Computed properties of Co8ZnCdSi6 (R3)

This crystal was modelled from Co4ZnSi3 (R3; itself a constructed crystal) by replacing 50% of the Zn by Cd in an ordered pattern.

Structure relaxed by PBEsol in the program VASP. Also run on that structure: r2SCAN (VASP). Relaxed separately: the machine-learned potential PET-OMat-S.

Computing times, on virtual CPUs of a shared AMD EPYC server
Method | k-points | One run
PBEsol (VASP) | 6×6×6 | not given
r2SCAN (VASP) | 6×6×6 | not given
TM (VASP) | 6×6×6 | not given
PET-OMat-S | n/a | under 1 s on 1 CPU
PBEsol+DMFT (w2dynamics) | 8×8×8 | 19 min on 16 CPUs
One run is the wall time to compute the 16-atom cell from scratch, at fixed geometry with those k-points, plus any analysis of its bands, orbitals and charges, which differs between methods. DMFT's k-points and times are for primitive cells, which can have fewer atoms, and one run covers its bands and all the iterations of its loop.

The density of states is a broadened average over interpolated bands, and can be 20% or more from the value at the Fermi level itself. The spins were started parallel, and another order may lie lower.

The crystal is trigonal (R3). Its primitive cell in POSCAR format:
Co8ZnCdSi6
1.0
-3.129 5.4195 0
-3.129 -5.4195 0
0 -3.613 5.3391
Si Co Cd Zn
6 8 1 1
Direct
0.3477 0.8361 0.356
0.8439 0.3367 0.8476
0.1639 0.1557 0.356
0.6633 0.6596 0.8476
0.8443 0.6523 0.356
0.3404 0.1561 0.8476
0.9993 0.0007 0.9979
0.5036 0.4964 0.5108
0.2148 0.5118 0.6853
0.729 0.0232 0.1972
0.4882 0.0177 0.6853
0.9768 0.5086 0.1972
0.9823 0.7852 0.6853
0.4914 0.271 0.1972
0.3481 0.6519 0.0442
0.8483 0.1517 0.5448

Formation energy (eV/atom): PBEsol gives −0.419, PET-OMat-S gives −0.327
Spin moment per atom (μB): PBEsol gives 0.19, r2SCAN gives 0.27
Volume per atom (Å³): PBEsol gives 11.32, PET-OMat-S gives 11.69
Bulk modulus (GPa): PET-OMat-S gives 182
Density of states within 0.4 eV of E_F (states/eV per atom): PBEsol gives 0.75, r2SCAN gives 0.41

It has no band gap in PBEsol, and the states at the Fermi level are mainly Co d. Dynamical mean-field theory (PBEsol+DMFT in w2dynamics; U = 7.3 eV and J = 0.88 eV on Co d) describes the paramagnet at 600 K. Such results depend on U and J. The paramagnet is a Fermi liquid. It has a mass enhancement of 1.5 and no large unscreened d moment.

At 0 K, PET-OMat-S finds no imaginary vibration at the zone centre. Its PBEsol energy of mixing from Co4ZnSi3 and Co4CdSi3 in the R3 structure is +5 meV/atom.